Relaxed crystal structures

Mn2Rh2S5 (P63/mmc), relaxed in r2SCAN+rVV10:
{"group": "P6_3/mmc", "cell": {"a": 3.536, "c": 27.729}, "sites": [["Mn", "4e", 0, 0, 0.0931], ["Rh", "4e", 0, 0, 0.1977], ["S", "2c", "1/3", "2/3", 0.25], ["S", "4f", "1/3", "2/3", 0.053], ["S", "4f", "1/3", "2/3", 0.6546]]}

Mn2Rh2S5 (Pbcn), relaxed in r2SCAN+rVV10:
{"group": "Pbcn", "cell": {"a": 16.628, "b": 6.084, "c": 6.244}, "sites": [["Rh", "8d", 0.0525, 0.2549, 0.0396], ["Mn", "8d", 0.1871, 0.2075, 0.5739], ["S", "8d", 0.0788, 0.3938, 0.39], ["S", "8d", 0.1871, 0.1563, 0.9511], ["S", "4c", 0, 0.9488, 0.25]]}

Mn2Rh2S5 (Cmcm), relaxed in r2SCAN+rVV10:
{"group": "Cmcm", "cell": {"a": 3.527, "b": 11.406, "c": 14.744}, "sites": [["Mn", "4a", 0, 0, 0], ["Rh", "8f", 0, 0.2678, 0.1058], ["Mn", "4c", 0, 0.5145, 0.25], ["S", "4c", 0, 0.1677, 0.25], ["S", "8f", 0, 0.3488, 0.5455], ["S", "8f", 0, 0.0958, 0.642]]}

Mn2Rh2S5 (Pca21), relaxed in r2SCAN+rVV10:
{"group": "Pca2_1", "cell": {"a": 6.076, "b": 33.77, "c": 6.186}, "sites": [["S", "4a", 0.1428, 0.0246, 0.3895], ["Rh", "4a", 0.0009, 0.0359, 0.0291], ["S", "4a", 0.7038, 0.0624, 0.2475], ["Rh", "4a", 0.0017, 0.089, 0.4659], ["S", "4a", 0.1427, 0.1004, 0.1061], ["S", "4a", 0.6414, 0.149, 0.107], ["Rh", "4a", 0.5002, 0.1604, 0.4683], ["S", "4a", 0.2008, 0.1881, 0.2535], ["Rh", "4a", 0.5069, 0.2131, 0.0397], ["S", "4a", 0.6428, 0.2254, 0.392], ["Mn", "4a", 0.4473, 0.2789, 0.5723], ["S", "4a", 0.4198, 0.2809, 0.9559], ["Mn", "4a", 0.9227, 0.3414, 0.5856], ["S", "4a", 0.9457, 0.3438, 0.9672], ["Mn", "4a", 0.417, 0.4061, 0.5894], ["S", "4a", 0.4525, 0.4051, 0.9702], ["Mn", "4a", 0.914, 0.4678, 0.5888], ["S", "4a", 0.9554, 0.469, 0.9696]]}

Mn2Rh2S5 (R3m), relaxed in r2SCAN+rVV10:
{"group": "R3m", "cell": {"a": 7.086, "c": 86.54}, "sites": [["Rh", "3a", 0, 0, 0], ["Mn", "3a", "2/3", "1/3", 0.0084], ["Mn", "3a", "1/3", "2/3", 0.9916], ["S", "9b", 0.8505, 0.1495, 0.0174], ["S", "9b", 0.1495, 0.8505, 0.9826], ["S", "3a", "1/3", "2/3", 0.0191], ["S", "3a", "2/3", "1/3", 0.9809], ["Rh", "9b", 0.1666, 0.8334, 0.0331], ["Rh", "9b", 0.8334, 0.1666, 0.9669], ["S", "3a", 0, 0, 0.0471], ["S", "3a", 0, 0, 0.9528], ["S", "9b", 0.4829, 0.5171, 0.0488], ["S", "9b", 0.5169, 0.4831, 0.9512], ["Mn", "3a", "2/3", "1/3", 0.0577], ["Mn", "3a", "1/3", "2/3", 0.9424], ["Rh", "3a", "1/3", "2/3", 0.0662], ["Rh", "3a", "2/3", "1/3", 0.9338], ["Mn", "3a", 0, 0, 0.0746], ["Mn", "3a", 0, 0, 0.9251], ["S", "9b", 0.1841, 0.8159, 0.0836], ["S", "9b", 0.8152, 0.1848, 0.9165], ["S", "3a", "2/3", "1/3", 0.0855], ["S", "3a", "1/3", "2/3", 0.9146], ["Rh", "9b", 0.5012, 0.4988, 0.099], ["Rh", "9b", 0.4989, 0.5011, 0.9011], ["S", "3a", "1/3", "2/3", 0.1142], ["S", "3a", "2/3", "1/3", 0.886], ["S", "9b", 0.8197, 0.1803, 0.1157], ["S", "9b", 0.1721, 0.8279, 0.8851], ["Rh", "3a", "2/3", "1/3", 0.1325], ["Mn", "3a", "1/3", "2/3", 0.8674], ["Mn", "9b", 0.1684, 0.8316, 0.1333], ["Mn", "9b", 0.8334, 0.1666, 0.8673], ["S", "3a", 0, 0, 0.1492], ["S", "3a", 0, 0, 0.8509], ["S", "9b", 0.5079, 0.4921, 0.1486], ["S", "9b", 0.5, 0.5, 0.8511], ["Mn", "9b", 0.8354, 0.1646, 0.1672]]}

Mn2Rh2S5 (C2/m), relaxed in r2SCAN+rVV10:
{"group": "C2/m", "cell": {"a": 12.233, "b": 7.091, "c": 29.058, "beta": 98}, "sites": [["Rh", "2a", 0, 0, 0], ["Mn", "4i", 0.6747, 0, 0.0252], ["S", "4i", 0.8678, 0, 0.0525], ["S", "8j", 0.0923, 0.224, 0.0524], ["S", "4i", 0.3527, 0, 0.0575], ["Rh", "4i", 0.1997, 0, 0.0997], ["Rh", "8j", 0.9498, 0.2499, 0.0997], ["S", "4i", 0.0468, 0, 0.1421], ["S", "4i", 0.532, 0, 0.1468], ["S", "8j", 0.807, 0.2756, 0.1469], ["Mn", "4i", 0.7246, 0, 0.1737], ["Rh", "4i", 0.3993, 0, 0.1994], ["Mn", "4i", 0.0734, 0, 0.2251], ["S", "4i", 0.2675, 0, 0.2514], ["S", "8j", 0.9905, 0.2767, 0.2517], ["S", "4i", 0.7512, 0, 0.2572], ["Rh", "4i", 0.5992, 0, 0.2979], ["Rh", "8j", 0.8468, 0.2489, 0.2977], ["S", "4i", 0.4456, 0, 0.3435], ["S", "4i", 0.9371, 0, 0.3468], ["S", "8j", 0.1986, 0.2542, 0.346], ["Mn", "4i", 0.798, 0, 0.3983], ["Mn", "4i", 0.2991, 0, 0.3986], ["Mn", "8j", 0.0481, 0.251, 0.3999], ["S", "4i", 0.1451, 0, 0.4496], ["S", "4i", 0.653, 0, 0.4465], ["S", "8j", 0.901, 0.244, 0.449], ["Rh", "2c", 0, 0, 0.5], ["Mn", "4f", 0.25, 0.25, 0.5]]}

Mn2Rh2S5 (P3m1), relaxed in r2SCAN+rVV10:
{"group": "P3m1", "cell": {"a": 7.108, "c": 28.787}, "sites": [["Rh", "1a", 0, 0, 0], ["Mn", "1c", "2/3", "1/3", 0.0256], ["S", "3d", 0.8506, 0.1494, 0.0522], ["S", "1b", "1/3", "2/3", 0.0573], ["Rh", "3d", 0.1667, 0.8333, 0.0993], ["S", "1a", 0, 0, 0.1412], ["S", "3d", 0.4826, 0.5174, 0.1463], ["Mn", "1c", "2/3", "1/3", 0.173], ["Rh", "1b", "1/3", "2/3", 0.1986], ["Mn", "1a", 0, 0, 0.224], ["S", "3d", 0.1838, 0.8162, 0.2508], ["S", "1c", "2/3", "1/3", 0.2561], ["Rh", "3d", 0.5008, 0.4992, 0.298], ["S", "1b", "1/3", "2/3", 0.3382], ["S", "3d", 0.8137, 0.1863, 0.3458], ["Mn", "1a", 0, 0, 0.3701], ["Rh", "1c", "2/3", "1/3", 0.3993], ["Mn", "1b", "1/3", "2/3", 0.4186], ["S", "3d", 0.5091, 0.4909, 0.45], ["S", "1a", 0, 0, 0.4491], ["Mn", "1c", "2/3", "1/3", 0.5081], ["Mn", "3d", 0.1619, 0.8381, 0.4951], ["S", "1b", "1/3", "2/3", 0.5448], ["S", "3d", 0.8371, 0.1629, 0.557], ["Mn", "3d", 0.489, 0.511, 0.6009], ["Mn", "1a", 0, 0, 0.6126], ["S", "3d", 0.1721, 0.8279, 0.657], ["S", "1c", "2/3", "1/3", 0.6592], ["Rh", "3d", 0.4998, 0.5002, 0.7024], ["S", "1b", "1/3", "2/3", 0.7438], ["S", "3d", 0.8155, 0.1845, 0.7494], ["Mn", "1a", 0, 0, 0.7757], ["Rh", "1c", "2/3", "1/3", 0.8015], ["Mn", "1b", "1/3", "2/3", 0.8272], ["S", "3d", 0.5172, 0.4828, 0.8538], ["S", "1a", 0, 0, 0.8587], ["Rh", "3d", 0.8334, 0.1666, 0.9008], ["S", "1c", "2/3", "1/3", 0.9427], ["S", "3d", 0.1494, 0.8506, 0.9477], ["Mn", "1b", "1/3", "2/3", 0.9745]]}

Mn2Rh2S5 (C2/c), relaxed in r2SCAN+rVV10:
{"group": "C2/c", "cell": {"a": 11.915, "b": 6.084, "c": 8.785, "beta": 111.88}, "sites": [["Rh", "8f", 0.8085, -0.0007, 0.1066], ["Mn", "8f", 0.6001, 0.0334, 0.1945], ["S", "8f", 0.8851, 0.3373, 0.0567], ["S", "8f", 0.6937, 0.6786, 0.1379], ["S", "4e", 0, 0.8411, 0.25]]}

Mn2Rh2S5 (P-4m2), relaxed in r2SCAN+rVV10:
{"group": "P-4m2", "cell": {"a": 7.17, "c": 25.152}, "sites": [["Mn", "1a", 0, 0, 0], ["S", "4j", 0, 0.2808, 0.0519], ["S", "4k", 0.5, 0.2806, 0.0451], ["Rh", "4k", 0.2502, 0.5, 0.0487], ["Mn", "2g", 0.5, 0, 0.0969], ["S", "4j", 0.2207, 0, 0.1494], ["S", "4k", 0.2204, 0.5, 0.1428], ["Rh", "4j", 0, 0.2491, 0.1458], ["Mn", "2f", 0.5, 0.5, 0.1965], ["S", "4k", 0.5, 0.22, 0.2501], ["S", "4j", 0, 0.2159, 0.2389], ["Rh", "4j", 0.2525, 0, 0.2441], ["Mn", "2g", 0, 0.5, 0.2855], ["S", "4k", 0.2751, 0.5, 0.3394], ["S", "4j", 0.2863, 0, 0.3374], ["Rh", "4k", 0.5, 0.2512, 0.3438], ["Mn", "2e", 0, 0, 0.381], ["Mn", "2g", 0, 0.5, 0.39], ["S", "4j", 0, 0.2399, 0.4417], ["S", "4k", 0.5, 0.2481, 0.4421], ["Mn", "4i", 0.2441, 0.2441, 0.5], ["Mn", "1c", 0.5, 0.5, 0.5]]}

Mn2Rh2S5 (P3m1), relaxed in r2SCAN+rVV10:
{"group": "P3m1", "cell": {"a": 7.125, "c": 14.286}, "sites": [["Rh", "3d", 0.1667, 0.8333, 0], ["S", "1a", 0, 0, 0.0835], ["S", "3d", 0.4816, 0.5184, 0.0945], ["Mn", "1c", "2/3", "1/3", 0.1465], ["Rh", "1b", "1/3", "2/3", 0.1994], ["Mn", "1a", 0, 0, 0.2512], ["S", "3d", 0.184, 0.816, 0.305], ["S", "1c", "2/3", "1/3", 0.3146], ["Rh", "3d", 0.5012, 0.4988, 0.3998], ["S", "1b", "1/3", "2/3", 0.4814], ["S", "3d", 0.8119, 0.1881, 0.4956], ["Mn", "1a", 0, 0, 0.5328], ["Rh", "1c", "2/3", "1/3", 0.6057], ["Mn", "1b", "1/3", "2/3", 0.6437], ["S", "3d", 0.5079, 0.4921, 0.7082], ["S", "1a", 0, 0, 0.6916], ["Mn", "3d", 0.1528, 0.8472, 0.7914], ["Mn", "1c", "2/3", "1/3", 0.8283], ["S", "3d", 0.8405, 0.1595, 0.9099], ["S", "1b", "1/3", "2/3", 0.9111]]}

Mn2Rh2S5 (Pca21), relaxed in r2SCAN+U:
{"group": "Pca2_1", "cell": {"a": 6.105, "b": 34.421, "c": 6.214}, "sites": [["S", "4a", 0.143, 0.0242, 0.3895], ["Rh", "4a", 0.0009, 0.0354, 0.0291], ["S", "4a", 0.704, 0.0614, 0.2476], ["Rh", "4a", 0.0018, 0.0874, 0.4661], ["S", "4a", 0.1429, 0.0987, 0.1063], ["S", "4a", 0.6413, 0.1465, 0.107], ["Rh", "4a", 0.4999, 0.1579, 0.4686], ["S", "4a", 0.201, 0.1852, 0.2535], ["Rh", "4a", 0.5086, 0.2095, 0.0395], ["S", "4a", 0.6433, 0.2212, 0.3909], ["Mn", "4a", 0.4462, 0.2757, 0.5684], ["S", "4a", 0.4275, 0.2769, 0.9568], ["Mn", "4a", 0.9265, 0.3392, 0.58], ["S", "4a", 0.9494, 0.341, 0.9668], ["Mn", "4a", 0.4205, 0.4044, 0.5826], ["S", "4a", 0.4559, 0.4038, 0.9687], ["Mn", "4a", 0.9183, 0.4676, 0.5821], ["S", "4a", 0.9583, 0.4683, 0.9682]]}

Mn2Rh2S5 (P3m1), relaxed in r2SCAN+U:
{"group": "P3m1", "cell": {"a": 7.182, "c": 29.127}, "sites": [["Rh", "1a", 0, 0, 0], ["Mn", "1c", "2/3", "1/3", 0.0256], ["S", "3d", 0.8529, 0.1471, 0.0524], ["S", "1b", "1/3", "2/3", 0.0581], ["Rh", "3d", 0.1667, 0.8333, 0.0989], ["S", "1a", 0, 0, 0.1397], ["S", "3d", 0.4804, 0.5196, 0.1455], ["Mn", "1c", "2/3", "1/3", 0.1725], ["Rh", "1b", "1/3", "2/3", 0.1979], ["Mn", "1a", 0, 0, 0.2233], ["S", "3d", 0.1859, 0.8141, 0.2502], ["S", "1c", "2/3", "1/3", 0.2562], ["Rh", "3d", 0.5008, 0.4992, 0.297], ["S", "1b", "1/3", "2/3", 0.3358], ["S", "3d", 0.8115, 0.1885, 0.3444], ["Mn", "1a", 0, 0, 0.3702], ["Rh", "1c", "2/3", "1/3", 0.3979], ["Mn", "1b", "1/3", "2/3", 0.4164], ["S", "3d", 0.5103, 0.4897, 0.4494], ["S", "1a", 0, 0, 0.4501], ["Mn", "1c", "2/3", "1/3", 0.5074], ["Mn", "3d", 0.1614, 0.8386, 0.4956], ["S", "1b", "1/3", "2/3", 0.5448], ["S", "3d", 0.8363, 0.1637, 0.5582], ["Mn", "3d", 0.4888, 0.5112, 0.6018], ["Mn", "1a", 0, 0, 0.6133], ["S", "3d", 0.1729, 0.8271, 0.6591], ["S", "1c", "2/3", "1/3", 0.6619], ["Rh", "3d", 0.5002, 0.4998, 0.7037], ["S", "1b", "1/3", "2/3", 0.744], ["S", "3d", 0.8131, 0.1869, 0.7501], ["Mn", "1a", 0, 0, 0.776], ["Rh", "1c", "2/3", "1/3", 0.8022], ["Mn", "1b", "1/3", "2/3", 0.8279], ["S", "3d", 0.5193, 0.4807, 0.8546], ["S", "1a", 0, 0, 0.86], ["Rh", "3d", 0.8334, 0.1666, 0.9011], ["S", "1c", "2/3", "1/3", 0.942], ["S", "3d", 0.1471, 0.8529, 0.9476], ["Mn", "1b", "1/3", "2/3", 0.9746]]}

Mn2Rh2S5 (C2/c), relaxed in r2SCAN+rVV10:
{"group": "C2/c", "cell": {"a": 22.3, "b": 10.189, "c": 15.778, "beta": 134.47}, "sites": [["Mn", "4e", 0, 0.1143, 0.25], ["Mn", "4e", 0, 0.8505, 0.25], ["Mn", "8f", 0.063, 0.2938, 0.2032], ["Mn", "8f", 0.1025, 0.3613, 0.6482], ["Mn", "8f", 0.1984, 0.1225, 0.5499], ["Rh", "4a", 0, 0, 0], ["Rh", "4c", 0.25, 0.25, 0], ["Rh", "8f", 0.1004, 0.4934, 0.9008], ["Rh", "8f", 0.1507, 0.2514, 0.1016], ["Rh", "8f", 0.2008, 0.0009, 0.802], ["S", "8f", 0.0091, 0.2331, 0.0132], ["S", "8f", 0.0447, 0.4794, 0.7051], ["S", "8f", 0.0543, 0.0117, 0.6952], ["S", "8f", 0.0965, 0.2652, 0.3929], ["S", "8f", 0.1133, 0.2671, 0.9211], ["S", "8f", 0.1448, 0.0178, 0.1064], ["S", "8f", 0.1558, 0.4864, 0.0956], ["S", "8f", 0.2008, 0.2341, 0.2933], ["S", "8f", 0.2119, 0.2321, 0.817], ["S", "8f", 0.2445, 0.484, 0.004]]}
